Relaxed surfaces of Sr5Ir2O9 (P321)

Miller indices refer to the conventional cell with roughly a = 9.7 Å, c = 8.5 Å. A slab's termination, or an adsorbate's site, needn't be the most stable one. Unless it was free, the lattice is the bulk crystal's, which may come from another functional.

A (11-20) slab (18 Ir, 81 O and 45 Sr atoms), relaxed in r2SCAN with the first 48 atoms held:
144
Lattice="8.4356 0 0 0 16.8715 0 0 0 28.7043" pbc="T T F"
Sr 0 3.072 12.57
Sr 4.218 8.436 12.639
Sr 0 13.799 12.57
O 4.218 0 12.729
O 0.221 5.822 12.709
O 8.214 11.049 12.709
Sr 4.218 2.741 12.762
O 3.85 5.811 12.762
O 4.585 11.061 12.762
Sr 4.218 14.13 12.762
Sr 0 8.436 13.022
O 6.258 4.28 13.321
O 2.178 12.591 13.321
O 6.624 1.397 13.469
O 1.812 15.475 13.469
O 1.812 1.456 13.572
O 6.624 15.415 13.572
O 6.258 7.181 13.692
O 2.178 9.69 13.692
Sr 0 0 14.344
Ir 2.986 0 14.344
Ir 5.449 0 14.344
Sr 2.037 5.624 14.344
Ir 5.023 5.624 14.344
Ir 7.482 5.624 14.344
Ir 0.954 11.248 14.344
Ir 3.413 11.248 14.344
Sr 6.398 11.248 14.344
O 0.221 4.109 14.99
O 3.85 4.16 14.974
O 4.585 12.711 14.974
O 8.214 12.763 14.99
O 4.218 1.399 15.152
O 4.218 15.473 15.152
O 0.221 6.941 15.334
O 3.85 6.901 15.297
O 8.214 9.931 15.334
O 4.585 9.971 15.297
Sr 6.234 2.83 15.667
Sr 2.202 14.041 15.667
O 6.624 0.059 15.992
O 6.258 5.41 16.019
O 2.178 11.462 16.019
O 1.812 16.812 15.992
Sr 2.202 2.561 16.134
Sr 6.234 8.166 16.102
Sr 2.202 8.705 16.102
Sr 6.234 14.311 16.134
O 4.218 8.436 7.764
O 4.527 2.548 7.891
O 8.249 2.62 7.91
Sr 0.145 5.232 7.95
Sr 8.291 11.639 7.95
O 0.187 14.251 7.91
O 3.909 14.323 7.891
Sr 4.122 5.796 8.116
Sr 4.314 11.075 8.116
Sr 0 0 8.344
Sr 4.218 0 8.264
O 2.189 4.14 8.565
O 1.826 6.965 8.628
O 6.609 9.907 8.628
O 6.246 12.732 8.565
O 6.596 6.812 8.682
O 1.839 10.06 8.682
O 2.129 1.156 8.887
O 6.306 15.716 8.887
Sr 6.376 2.833 9.35
Sr 0 8.436 9.265
Sr 2.06 14.039 9.35
Ir 5.455 8.398 9.396
Ir 2.98 8.473 9.396
Ir 0.958 2.768 9.514
Ir 3.405 2.759 9.461
Ir 5.03 14.113 9.461
Ir 7.477 14.104 9.514
O 4.558 4.27 10.08
O 3.877 12.602 10.08
O 8.233 4.32 10.162
O 0.202 12.552 10.162
O 4.178 7.062 10.258
O 4.257 9.81 10.258
O 4.635 1.476 10.375
O 3.801 15.396 10.375
O 8.158 1.474 10.475
O 0.278 15.398 10.475
Sr 2.186 5.591 10.868
Sr 6.25 11.281 10.868
O 1.772 8.433 11.017
O 6.664 8.438 11.017
O 2.201 2.999 11.195
Sr 6.253 5.869 11.241
Sr 2.182 11.002 11.241
O 6.235 13.873 11.195
Sr 2.16 0.227 11.292
Sr 6.275 16.645 11.292
Sr 8.434 5.342 17.411
Sr 0.002 11.529 17.411
Sr 4.218 0 17.514
O 8.165 2.688 17.62
Sr 4.233 5.703 17.584
O 4.218 8.436 17.617
Sr 4.203 11.168 17.584
O 0.27 14.183 17.62
O 4.708 2.643 17.701
O 3.728 14.228 17.701
Sr 0 0 17.865
O 2.24 4.173 18.172
O 6.195 12.699 18.172
O 1.841 7.021 18.33
O 6.595 9.85 18.33
O 6.59 6.946 18.422
O 1.845 9.925 18.422
O 2.189 1.306 18.483
O 6.247 15.565 18.483
Ir 3.455 2.811 19.216
Ir 0.974 2.85 19.197
Sr 0 8.436 19.181
Ir 7.461 14.021 19.197
Ir 4.981 14.061 19.216
Ir 2.993 8.429 19.256
Ir 5.443 8.442 19.256
Sr 6.439 2.793 19.431
Sr 1.996 14.078 19.431
O 8.275 4.466 19.842
O 0.161 12.405 19.842
O 4.588 4.326 19.872
O 3.848 12.546 19.872
O 4.561 1.41 20.149
O 8.299 1.418 20.092
O 4.195 7.03 20.09
O 4.241 9.841 20.09
O 0.136 15.453 20.092
O 3.874 15.462 20.149
Sr 2.243 5.514 20.385
Sr 6.193 11.357 20.385
Sr 6.285 5.965 20.641
Sr 2.151 10.907 20.641
Sr 2.217 0.477 20.77
O 2.197 2.983 20.842
O 1.764 8.417 20.777
O 6.671 8.455 20.777
O 6.238 13.889 20.842
Sr 6.219 16.394 20.77

A (11-22) slab (24 Ir, 108 O and 60 Sr atoms), relaxed in r2SCAN with the first 72 atoms held:
192
Lattice="12.8857 0 0 0 16.8715 0 0 0 28.1044" pbc="T T F"
O 9.239 5.811 11.899
O 2.932 2.614 11.975
Sr 3.181 5.363 12.052
Sr 9.572 8.436 12.097
Sr 3.181 11.508 12.052
O 9.504 0 12.156
Sr 9.48 2.741 12.177
Sr 9.48 14.13 12.177
Sr 2.84 0 12.347
Ir 7.477 0 12.282
O 3.221 14.258 12.31
Sr 12.285 11.266 12.414
O 9.72 11.061 12.455
Ir 1.216 14.06 12.492
O 5.463 16.812 12.472
Ir 7.756 11.248 12.604
Sr 5.964 14.041 12.555
Sr 11.932 5.875 12.72
O 12.034 13.846 12.663
Sr 11.956 16.602 12.699
Sr 5.635 8.705 12.84
O 5.682 11.462 12.767
Sr 5.611 2.561 12.861
O 12.295 8.495 12.922
Sr 1.841 8.436 13.213
O 7.567 4.16 13.347
O 1.208 4.327 13.468
O 7.323 6.901 13.559
O 7.673 1.399 13.742
O 0.948 1.495 13.693
O 7.673 15.473 13.742
Ir 8.811 5.624 13.822
O 1.497 12.545 13.803
Ir 2.465 2.812 13.934
O 8.048 12.711 13.903
O 3.688 7.039 14.009
O 1.238 15.376 14.028
Ir 9.09 0 14.144
O 10.392 4.28 14.085
O 3.61 9.892 14.077
O 7.804 9.971 14.114
O 4.04 4.155 14.19
O 10.112 7.181 14.328
O 3.759 1.254 14.432
O 10.52 1.397 14.459
O 10.442 15.415 14.526
Sr 3.174 14.06 14.753
Sr 9.711 11.248 14.861
O 5.557 14.246 15.088
Sr 12.385 3.072 15.24
O 12.136 11.049 15.164
Sr 12.385 13.799 15.24
Sr 5.891 0 15.285
O 5.823 8.436 15.344
Sr 5.798 5.695 15.365
Sr 5.798 11.177 15.365
O 12.425 5.822 15.498
Ir 3.796 8.436 15.47
Sr 12.044 8.436 15.535
O 6.038 2.625 15.643
Sr 8.603 2.83 15.603
Sr 2.282 5.606 15.743
Ir 10.42 5.624 15.68
O 1.781 8.376 15.661
Ir 4.075 2.812 15.793
O 8.353 5.41 15.851
Sr 8.274 8.166 15.888
Sr 8.25 14.311 15.908
Sr 1.953 0.27 16.028
O 2 3.026 15.956
Sr 1.929 10.996 16.049
O 8.613 0.059 16.11
O 11.001 8.38 7.197
O 4.597 14.332 7.604
O 4.753 1.051 7.928
Sr 11.144 14.152 7.891
Ir 4.162 16.096 7.928
O 4.984 4.295 8.015
Sr 4.467 11.553 8.018
O 11.287 1.395 8.233
O 11.481 4.427 8.187
O 4.77 7.254 8.27
O 2.551 10.589 8.354
O 0.354 14.429 8.638
O 6.815 11.182 8.8
O 0.404 8.252 8.929
Ir 11.219 8.411 8.906
Sr 7.012 3.322 8.959
Sr 0.354 0.206 9.146
Sr 3.189 2.951 9.051
Sr 6.799 8.373 9.14
Sr 6.659 13.875 9.125
O 0.723 2.782 9.181
Sr 0.518 5.65 9.215
Ir 4.931 5.68 9.246
O 7.09 5.797 9.179
Sr 0.47 10.92 9.161
Ir 11.491 2.942 9.281
O 9.243 8.474 9.28
O 2.922 5.415 9.421
O 9.427 3.08 9.52
Sr 9.68 5.632 9.482
Sr 2.943 8.431 9.534
O 3.051 16.786 9.486
O 11.248 12.636 9.655
Sr 9.561 0.501 9.781
Sr 2.661 14.26 9.778
Sr 9.327 10.95 9.858
O 10.992 15.379 9.897
Sr 5.462 0.357 10.126
O 4.887 12.756 10.239
O 4.771 9.959 10.381
O 11.297 7.166 10.549
O 11.358 9.713 10.543
Ir 12.449 14.091 10.48
O 5.192 4.06 10.639
Ir 6.179 11.259 10.714
O 7.249 15.569 10.728
O 11.666 4.234 10.83
O 7.376 1.531 10.913
O 11.563 1.502 10.86
O 4.888 6.887 10.931
O 1.06 12.7 10.92
Ir 12.811 8.387 10.955
O 7.726 12.664 11.045
O 7.451 9.695 11.238
O 0.844 15.628 11.163
O 1.374 9.819 11.294
O 1.229 6.9 11.396
Sr 0.515 2.828 11.611
Sr 6.807 5.614 11.569
Sr 11.077 16.852 16.433
O 3.795 12.601 16.548
O 10.364 12.799 16.623
O 3.673 15.387 16.721
O 10.111 9.903 16.834
O 3.996 9.856 16.936
O 10.779 4.123 16.99
O 3.842 7.041 16.98
Ir 5.116 14.064 16.993
O 4.399 4.292 17.085
Ir 11.636 11.262 17.108
O 6.659 12.673 17.131
O 0.128 15.509 17.072
O 10.516 6.967 17.232
O 12.852 1.39 17.316
O 4.114 1.536 17.343
Ir 5.363 8.397 17.373
O 0.345 12.48 17.391
O 6.437 15.58 17.537
O 0.15 9.859 17.629
O 6.596 6.859 17.702
O 6.771 9.748 17.718
Sr 12.391 5.662 17.928
Sr 6.063 2.721 18.029
Sr 8.582 11.563 18.232
O 8.61 2.277 18.283
Sr 2.05 14.079 18.389
Sr 2.312 8.749 18.536
Sr 1.96 2.349 18.62
Sr 8.626 6.063 18.633
O 8.618 14.048 18.623
Sr 4.634 11.484 18.702
O 2.117 16.711 18.706
Ir 0.1 16.613 18.782
O 10.862 16.582 18.823
Sr 4.617 5.881 18.939
Ir 6.657 13.915 18.919
Sr 11.06 13.993 18.869
Sr 8.354 16.61 18.897
Sr 11.124 2.375 18.981
Sr 10.908 8.896 18.991
O 2.221 11.207 18.964
O 4.536 13.94 18.991
Sr 4.533 16.434 18.981
O 11.042 11.42 19.105
Ir 0.269 11.309 19.179
O 4.783 8.41 19.308
O 1.013 6.925 19.529
O 0.069 4.029 19.642
O 8.869 8.17 19.699
O 0.201 15.047 19.738
O 6.776 12.157 19.837
O 0.132 1.154 19.925
O 6.897 1.542 19.993
Ir 8.094 3.02 20.015
Ir 1.484 5.176 19.99
Sr 6.935 9.246 20.114
O 3.118 4.433 20.247
O 6.678 15.195 20.238
O 8.038 4.656 20.651
O 0.318 11.447 20.886

A (01-11) slab (12 Ir, 54 O and 30 Sr atoms), relaxed in r2SCAN with the first 35 atoms held:
96
Lattice="9.7408 0 0 -4.8704 11.9298 0 0 0 27.2004" pbc="T T F"
Ir 4.87 10.366 11.553
O 3.195 2.285 11.728
O 5.522 8.392 11.782
Sr 1.583 10.885 12.173
O 3.881 5.064 12.342
Ir 4.87 3.302 12.443
O 5.893 1.486 12.527
O -1.647 7.204 12.452
Sr 3.112 7.712 12.495
O -3.288 11.063 12.515
O 6.505 4.273 13.133
O -0.808 9.936 13.122
Ir 0 8.076 13.24
Sr 1.774 3.792 13.301
O 3.918 10.292 13.285
O 0.875 6.258 13.398
Sr 3.548 0.444 13.535
Sr 0 0.548 13.665
O -0.646 2.903 13.878
Sr -3.165 8.947 14.111
O 1.615 8.947 14.111
O 4.225 3.061 14.345
Sr 4.87 5.417 14.557
Sr -1.323 5.52 14.687
O 0.875 11.636 14.825
Sr 6.644 2.172 14.921
O 3.918 7.602 14.937
Ir 0 9.818 14.982
O 1.635 1.691 15.089
O -0.808 7.958 15.1
O 1.023 4.478 15.695
O 6.453 6.831 15.708
Sr 3.112 10.182 15.727
Ir 0 2.663 15.78
O -1.647 10.691 15.771
O 0.892 3.568 7.254
Sr 5.301 7.204 7.414
O 4.046 8.991 7.973
Sr -0.387 11.598 8.275
Sr 6.945 2.993 8.53
O -0.081 9.443 8.663
O -0.662 1.96 8.879
Ir 0.235 3.774 8.852
O 3.737 1.953 8.993
Sr 1.731 8.053 9.048
Sr 3.562 11.525 9.022
O 1.162 5.576 9.071
O 6.55 7.74 9.195
O 6.302 0.861 9.455
O 4.108 6.8 9.615
O -3.917 10.508 9.727
O -1.506 4.458 9.85
Ir 4.867 8.657 9.811
Sr 3.122 4.345 9.934
Sr 1.569 1.102 10.276
O 5.583 3.569 10.49
Ir 4.815 1.618 10.62
Sr -1.636 9.334 10.642
O 3.174 9.601 10.606
O -0.799 11.744 10.684
O 0.703 3.521 10.894
Sr -0.051 5.899 11.086
Sr 6.229 6.037 11.107
O 9.03 0.313 11.343
O 0.795 8.208 11.414
Sr 8.058 2.667 11.579
O 8.736 0.881 15.899
O 5.514 9.466 16.139
Sr 1.526 6.973 16.152
O 8.057 3.666 16.417
Ir 4.827 7.572 16.695
Sr 2.931 3.305 16.886
O 4.206 5.613 16.936
O 0.774 9.66 16.892
Sr 4.805 0.061 17.055
Sr -3.633 11.79 17.183
O 5.745 2.447 17.321
O -0.74 6.177 17.317
Sr -1.948 8.43 17.253
Ir -0.035 4.366 17.582
O 0.679 2.383 17.676
Sr 6.657 5.068 17.943
O 3.207 8.205 17.895
Sr 8.099 1.639 18.349
O 3.933 10.95 18.339
O 1.582 5.043 18.361
O 3.434 1.354 18.478
O 5.691 7.337 18.563
Ir 4.867 9.183 18.644
O 5.944 0.466 19.122
Ir 4.985 2.307 19.09
O -1.146 4.032 19.077
O -3.312 10.037 19.051
Sr 1.897 10.105 19.081
Sr 3.514 6.019 19.218
O 4.935 4.02 19.721

A (11-21) slab (18 Ir, 81 O and 45 Sr atoms), relaxed in r2SCAN with the first 48 atoms held:
144
Lattice="12.8857 0 0 1.8406 12.7536 0 0 0 27.512" pbc="T T F"
Ir 10.42 5.304 11.918
Sr 1.841 1.594 12.395
Sr 10.932 2.052 12.439
O 4.272 1.852 12.543
O 2.365 3.975 12.632
O 8.296 12.682 12.598
O 9.126 3.9 12.756
Sr 7.274 5.943 12.816
Sr 3.24 10.578 12.844
O 5.982 10.905 12.843
O 12.879 0.073 12.916
O 14.041 8.687 12.95
O 10.055 10.367 12.919
Ir 7.987 10.637 12.872
Sr 12.609 10.92 13.027
Sr 6.994 2.431 13.133
O 5.212 4.514 13.105
O 11.937 4.614 13.065
Sr 3.405 6.575 13.133
O 7.706 8.652 13.141
O 9.244 0.319 13.317
O 9.953 6.642 13.362
Sr 12.378 7 13.413
Ir 3.796 3.287 13.888
Ir 9.597 12.031 14.101
Sr 4.635 0.27 14.641
O 3.522 8.712 14.638
O 2.443 2.037 14.727
O 1.4 6.716 14.865
O 5.593 6.692 14.949
Ir 1.447 8.693 14.906
O 8.015 10.945 14.934
Sr 0.929 4.192 15.046
O 7.422 4.501 15.038
Sr 9.804 8.848 15.018
O 14.368 10.784 14.959
O 11.648 2.385 15.086
Sr 10.045 4.635 15.076
Ir 5.408 4.683 15.119
O 12.369 8.681 15.145
Sr 6.022 9.28 15.076
O 7.328 0.843 15.232
O 5.212 2.664 15.203
O 3.381 4.778 15.203
O 4.314 11.438 15.307
Sr 0.5 0.433 15.467
O 10.84 11.419 15.513
Sr 9.711 0.97 15.594
O 4.863 11.728 7.45
Sr 11.276 9.756 7.838
Ir 6.25 12.647 8.057
O 13.544 9.848 8.427
O 13.176 5.877 8.54
O 2.715 7.657 8.549
Sr 7.6 9.828 8.546
O 11.566 12.052 8.485
O 8.586 4.095 8.594
O 9.539 8.301 8.603
Sr 1.861 1.429 8.809
Sr 6.841 2.183 8.756
O 4.269 5.628 8.813
Ir 2.161 5.685 8.753
Sr 3.149 10.258 8.835
O 14.529 12.587 8.816
Sr 10.61 5.973 8.869
O 8.029 12.516 8.876
O 5.755 8.366 9.041
O 4.473 1.573 9.145
Sr 10.71 1.595 9.065
O 2.067 3.773 9.131
Sr 6.783 6.008 9.172
Ir 13.048 11.33 9.629
Ir 4.152 7.319 9.885
O 8.649 1.917 10.39
O 10.822 3.889 10.413
Sr 13.811 8.266 10.406
O 11.684 10.081 10.385
O 6.755 3.837 10.617
Ir 8.751 3.909 10.574
O 2.611 6.195 10.625
O 12.962 1.945 10.715
O 8.833 6.01 10.737
Sr 4.244 3.976 10.753
Sr 10.123 12.181 10.777
O 3.804 12.542 10.759
Sr 13.288 4.427 10.885
O 7.984 10.335 10.869
O 1.573 10.672 10.949
Ir 14.664 12.688 10.866
O 10.785 0.058 10.993
O 3.645 8.902 11.008
Sr 6.405 12.644 11.047
O 11.697 6.673 11.064
O 5.496 6.608 11.244
Sr 9.784 8.473 11.201
Sr 5.99 8.935 11.393
Ir 3.064 10.092 16.148
Sr 7.42 6.413 16.597
O 9.834 6.607 16.681
O 11.965 4.678 16.792
Sr 3.551 6.76 16.836
O 7.841 8.815 16.867
Sr 6.942 2.616 17.038
O 9.683 2.888 17.007
O 1.704 8.71 16.983
Sr 12.843 10.856 16.994
O 4.868 0.793 17.101
O 0.869 2.387 17.118
Ir 11.677 2.63 17.074
O 5.532 4.865 17.128
O 11.412 0.656 17.301
Sr 12.506 7.105 17.324
O 4.576 9.414 17.322
Sr 3.389 3.003 17.413
O 10.776 9.303 17.485
Sr 9.049 11.4 17.543
O 2.607 11.406 17.619
Sr 5.034 11.843 17.633
O 1.828 5.165 17.682
Ir 9.349 8.044 18.084
Ir 13.233 4.048 18.338
O 7.098 0.765 18.764
Sr 10.137 5.059 18.888
O 7.876 6.849 18.935
Ir 5.158 0.809 19.017
O 11.326 11.515 19.042
O 6.953 11.56 18.995
O 5.213 2.712 19.139
O 11.668 2.862 19.126
Sr 6.757 9.085 19.051
Sr 2.646 9.266 19.118
O 3.171 0.855 19.207
Sr 0.751 1.182 19.228
Sr 9.376 1.541 19.212
O 8.227 3.65 19.315
O 10.829 7.632 19.283
O 12.722 5.581 19.396
O 3.705 7.198 19.404
O 9.27 9.568 19.357
Ir 11.344 9.648 19.36
Sr 6.338 4.891 19.514
O 1.601 3.398 19.682
O 13.087 9.342 19.807
Sr 2.09 5.676 20.167

A (11-22) slab (24 Ir, 108 O and 60 Sr atoms), relaxed in r2SCAN with the first 69 atoms held:
192
Lattice="12.8857 0 0 0 16.8715 0 0 0 28.1748" pbc="T T F"
Sr 5.522 0 11.946
O 11.249 12.596 12.08
O 4.889 12.763 12.201
O 11.004 15.336 12.292
O 4.63 9.931 12.426
O 5.179 4.109 12.536
O 11.355 7.037 12.474
O 11.355 9.835 12.474
O 11.73 4.276 12.635
Ir 12.492 14.06 12.554
Ir 6.147 11.248 12.667
O 7.37 15.475 12.742
O 7.292 1.456 12.81
O 11.485 1.535 12.847
O 4.919 6.941 12.76
O 1.188 12.716 12.818
Ir 12.771 8.436 12.877
O 7.721 12.591 12.922
O 0.908 15.617 13.061
O 7.441 9.69 13.165
O 1.316 9.833 13.192
O 1.238 6.979 13.259
Sr 6.856 5.624 13.486
Sr 0.507 2.812 13.594
O 9.239 5.811 13.821
O 2.932 2.614 13.897
Sr 3.181 5.363 13.973
Sr 9.572 8.436 14.018
Sr 3.181 11.508 13.973
O 9.504 0 14.077
Sr 9.48 2.741 14.098
Sr 9.48 14.13 14.098
Ir 7.477 0 14.203
O 3.221 14.258 14.231
Sr 2.84 0 14.268
Sr 12.285 11.266 14.335
O 9.72 11.061 14.376
Ir 1.216 14.06 14.413
O 5.463 16.812 14.394
Ir 7.756 11.248 14.525
Sr 5.964 14.041 14.476
Sr 11.932 5.875 14.641
O 12.034 13.846 14.584
Sr 11.956 16.602 14.62
O 5.682 11.462 14.689
Sr 5.611 2.561 14.782
O 12.295 8.495 14.843
Sr 5.635 8.705 14.761
Sr 1.841 8.436 15.134
O 7.567 4.16 15.268
O 1.208 4.327 15.39
O 7.323 6.901 15.48
O 0.948 1.495 15.615
O 7.673 1.399 15.663
Ir 8.811 5.624 15.743
O 1.497 12.545 15.724
O 7.673 15.473 15.663
O 8.048 12.711 15.824
Ir 2.465 2.812 15.855
O 3.688 7.039 15.931
O 1.238 15.376 15.949
O 10.392 4.28 16.007
O 3.61 9.892 15.998
O 7.804 9.971 16.036
Ir 9.09 0 16.065
O 4.04 4.155 16.111
O 10.112 7.181 16.249
O 3.759 1.254 16.354
O 10.52 1.397 16.38
O 12.551 0.186 6.731
O 2.197 13.03 7.095
O 8.206 15.728 7.139
Sr 10.251 0.08 7.723
Sr 4.233 14.206 7.806
O 4.303 16.608 7.771
Ir 1.015 0.011 7.86
O 4.303 11.598 8.149
Sr 0.173 13.927 8.128
Ir 8.459 14.186 8.141
O 10.455 14.565 8.087
Sr 6.529 0.304 8.236
Ir 2.325 11.588 8.248
O 6.612 13.647 8.186
O 2.292 7.062 8.297
Sr 6.759 11.124 8.304
O 0.413 11.494 8.43
Sr 9.518 8.441 8.525
Sr 0.541 8.884 8.535
Sr 0.261 2.893 8.613
Sr 6.38 6.154 8.612
O 7.211 8.511 8.561
O 8.458 4.056 8.856
O 2.19 1.142 8.984
O 2.101 15.641 9.046
O 1.701 4.601 9.078
O 8.477 1.315 9.239
Ir 9.787 2.82 9.267
O 8.742 12.638 9.337
Ir 3.087 5.924 9.403
O 4.578 4.45 9.597
O 11.19 7.057 9.555
O 11.192 9.821 9.575
O 2.295 10.119 9.61
Ir 3.633 16.799 9.578
O 11.281 4.122 9.703
O 11.175 1.4 9.808
O 5.155 1.32 10.004
O 4.624 7.253 9.95
O 4.827 15.232 10.18
Sr 10.446 14.025 10.355
Sr 4.121 11.269 10.479
O 0.042 14.217 10.603
O 6.568 11.054 10.693
Sr 3.12 2.776 10.832
Sr 6.925 3.061 10.797
Sr 6.73 13.761 10.832
Sr 0.214 5.65 10.91
O 0.429 8.332 10.886
Sr 0.16 11.168 10.947
Sr 0.323 0.074 10.991
O 6.917 5.834 10.98
O 9.251 8.43 11.02
Ir 11.251 8.416 10.967
Sr 6.649 8.469 11.04
O 0.49 2.623 11.079
Ir 4.863 5.627 11.223
Ir 11.345 2.855 11.304
Sr 9.669 5.589 11.295
O 2.875 5.302 11.357
O 2.993 0.109 11.577
Sr 2.894 8.235 11.621
Sr 9.318 10.976 11.614
Sr 2.72 14.483 11.579
Sr 9.423 0.503 11.682
O 9.336 3.158 11.795
O 10.326 15.36 16.299
Sr 9.818 11.281 16.749
Sr 3.1 14.025 16.791
O 5.588 14.089 16.89
Sr 5.753 16.764 16.976
Sr 12.379 3.101 17.148
O 12.199 10.679 17.06
Sr 5.64 5.628 17.264
O 5.769 8.661 17.296
Ir 3.804 8.439 17.41
Sr 8.412 2.835 17.55
Sr 5.824 11.221 17.482
Sr 12.236 14.416 17.503
Sr 2.133 5.614 17.612
Ir 10.318 5.562 17.642
O 12.306 5.651 17.583
O 1.779 8.273 17.602
O 5.936 2.408 17.661
O 8.196 5.507 17.737
Sr 11.966 8.264 17.738
Ir 4.029 2.791 17.767
O 1.964 3.06 17.819
Sr 8.348 8.205 17.788
Sr 1.838 10.973 17.842
Sr 8.371 14.396 17.812
O 8.673 0.108 17.968
Sr 1.91 0.303 18.028
O 3.913 15.524 18.399
O 4.066 12.736 18.592
O 12.638 16.407 18.597
O 10.174 9.945 18.735
O 10.315 12.662 18.694
O 10.339 3.979 18.797
O 4.036 6.995 18.835
Ir 5.323 14.176 18.789
O 4.208 4.275 18.926
O 4.079 9.734 18.907
Ir 11.791 11.247 18.932
O 0.188 12.577 18.988
O 6.85 12.893 19.103
Sr 11.043 1.013 19.17
Ir 5.589 8.286 19.235
O 3.824 1.603 19.308
O 10.314 6.676 19.252
O 6.425 15.636 19.257
O 7.008 9.677 19.371
O 0.112 9.826 19.448
O 12.784 2.743 19.731
Sr 6.23 1.327 19.906
O 7.845 2.898 20.033
Sr 2.104 8.03 20.027
Sr 8.505 11.305 19.98
Sr 12.108 5.016 20.102
Sr 8.333 5.113 20.114
O 1.438 5.784 20.065
Sr 2.182 3.384 20.204
O 6.563 7.156 20.225

A (11-22) slab (24 Ir, 108 O and 60 Sr atoms), relaxed in r2SCAN with the first 69 atoms held:
192
Lattice="12.8857 0 0 0 16.8715 0 0 0 28.1748" pbc="T T F"
Sr 5.522 0 11.946
O 11.249 12.596 12.08
O 4.889 12.763 12.201
O 11.004 15.336 12.292
O 4.63 9.931 12.426
O 5.179 4.109 12.536
O 11.355 7.037 12.474
O 11.355 9.835 12.474
O 11.73 4.276 12.635
Ir 12.492 14.06 12.554
Ir 6.147 11.248 12.667
O 7.37 15.475 12.742
O 7.292 1.456 12.81
O 11.485 1.535 12.847
O 4.919 6.941 12.76
O 1.188 12.716 12.818
Ir 12.771 8.436 12.877
O 7.721 12.591 12.922
O 0.908 15.617 13.061
O 7.441 9.69 13.165
O 1.316 9.833 13.192
O 1.238 6.979 13.259
Sr 6.856 5.624 13.486
Sr 0.507 2.812 13.594
O 9.239 5.811 13.821
O 2.932 2.614 13.897
Sr 3.181 5.363 13.973
Sr 9.572 8.436 14.018
Sr 3.181 11.508 13.973
O 9.504 0 14.077
Sr 9.48 2.741 14.098
Sr 9.48 14.13 14.098
Ir 7.477 0 14.203
O 3.221 14.258 14.231
Sr 2.84 0 14.268
Sr 12.285 11.266 14.335
O 9.72 11.061 14.376
Ir 1.216 14.06 14.413
O 5.463 16.812 14.394
Ir 7.756 11.248 14.525
Sr 5.964 14.041 14.476
Sr 11.932 5.875 14.641
O 12.034 13.846 14.584
Sr 11.956 16.602 14.62
O 5.682 11.462 14.689
Sr 5.611 2.561 14.782
O 12.295 8.495 14.843
Sr 5.635 8.705 14.761
Sr 1.841 8.436 15.134
O 7.567 4.16 15.268
O 1.208 4.327 15.39
O 7.323 6.901 15.48
O 0.948 1.495 15.615
O 7.673 1.399 15.663
Ir 8.811 5.624 15.743
O 1.497 12.545 15.724
O 7.673 15.473 15.663
O 8.048 12.711 15.824
Ir 2.465 2.812 15.855
O 3.688 7.039 15.931
O 1.238 15.376 15.949
O 10.392 4.28 16.007
O 3.61 9.892 15.998
O 7.804 9.971 16.036
Ir 9.09 0 16.065
O 4.04 4.155 16.111
O 10.112 7.181 16.249
O 3.759 1.254 16.354
O 10.52 1.397 16.38
O 12.566 0.222 6.725
O 2.209 13.035 7.091
O 8.232 15.714 7.126
Sr 10.264 0.082 7.716
Sr 4.246 14.206 7.79
O 4.297 16.619 7.771
Ir 1.025 0.023 7.853
Sr 0.176 13.937 8.119
Ir 8.49 14.177 8.134
O 10.497 14.573 8.08
O 4.303 11.624 8.157
O 6.618 13.659 8.176
Sr 6.542 0.229 8.28
O 2.291 7.065 8.297
Sr 6.747 11.14 8.297
Ir 2.315 11.594 8.251
O 0.406 11.492 8.42
Sr 9.514 8.447 8.524
Sr 0.529 8.876 8.538
Sr 0.252 2.899 8.612
Sr 6.38 6.154 8.609
O 7.208 8.508 8.561
O 8.46 4.056 8.862
O 2.19 1.15 8.99
O 2.102 15.645 9.042
O 1.698 4.604 9.079
O 8.478 1.304 9.243
Ir 9.787 2.814 9.27
O 8.74 12.646 9.34
Ir 3.084 5.927 9.403
O 4.576 4.456 9.596
O 11.189 7.063 9.55
O 11.19 9.826 9.577
O 2.286 10.123 9.606
Ir 3.633 16.804 9.577
O 11.277 4.128 9.707
O 11.178 1.394 9.808
O 4.623 7.253 9.95
O 5.152 1.322 10.007
O 4.845 15.248 10.168
Sr 10.459 14.03 10.348
Sr 4.119 11.263 10.479
O 0.051 14.218 10.605
O 6.566 11.056 10.692
Sr 3.118 2.782 10.827
Sr 6.924 3.057 10.785
Sr 6.728 13.755 10.826
Sr 0.211 5.649 10.912
O 0.428 8.332 10.887
Sr 0.157 11.169 10.946
Sr 0.321 0.077 10.988
O 6.916 5.835 10.98
O 9.25 8.432 11.02
Ir 11.25 8.417 10.967
Sr 6.65 8.471 11.035
O 0.49 2.624 11.079
Ir 4.863 5.628 11.223
Ir 11.345 2.854 11.304
Sr 9.669 5.587 11.285
O 2.875 5.305 11.358
O 2.995 0.104 11.574
Sr 2.894 8.232 11.624
Sr 9.32 10.978 11.617
Sr 2.717 14.482 11.574
Sr 9.425 0.504 11.68
O 9.335 3.158 11.797
O 10.325 15.365 16.302
Sr 9.816 11.284 16.749
Sr 3.097 14.023 16.796
O 5.585 14.093 16.886
Sr 5.752 16.757 16.973
Sr 12.377 3.098 17.148
O 12.194 10.686 17.052
Sr 5.636 5.639 17.262
O 5.768 8.659 17.298
Ir 3.802 8.438 17.41
Sr 5.825 11.219 17.489
Sr 12.237 14.405 17.507
Sr 8.408 2.832 17.552
Sr 2.127 5.619 17.616
Ir 10.314 5.561 17.643
O 12.298 5.65 17.585
O 1.779 8.266 17.598
O 5.93 2.409 17.66
O 8.192 5.509 17.736
Sr 11.965 8.274 17.747
Ir 4.028 2.795 17.768
O 1.964 3.061 17.819
Sr 8.353 8.213 17.793
Sr 8.375 14.394 17.818
Sr 1.835 10.976 17.855
O 8.674 0.109 17.968
Sr 1.914 0.298 18.031
O 3.921 15.532 18.391
O 4.071 12.736 18.595
O 12.643 16.402 18.596
O 10.171 9.938 18.73
O 10.319 12.675 18.683
O 10.329 3.981 18.798
O 4.029 6.999 18.838
Ir 5.328 14.174 18.783
O 4.2 4.283 18.921
O 4.08 9.728 18.909
Ir 11.791 11.252 18.922
O 0.204 12.574 18.993
O 6.859 12.885 19.1
Sr 11.042 1 19.158
Ir 5.589 8.282 19.239
O 3.821 1.618 19.316
O 10.311 6.674 19.251
O 6.437 15.626 19.261
O 7.008 9.671 19.376
O 0.132 9.827 19.44
O 12.778 2.745 19.722
Sr 6.223 1.317 19.904
O 7.828 2.9 20.031
Sr 2.087 8.045 20.026
Sr 8.512 11.305 19.977
Sr 12.101 5.016 20.105
Sr 8.322 5.113 20.115
O 1.428 5.789 20.063
Sr 2.175 3.39 20.205
O 6.556 7.151 20.234
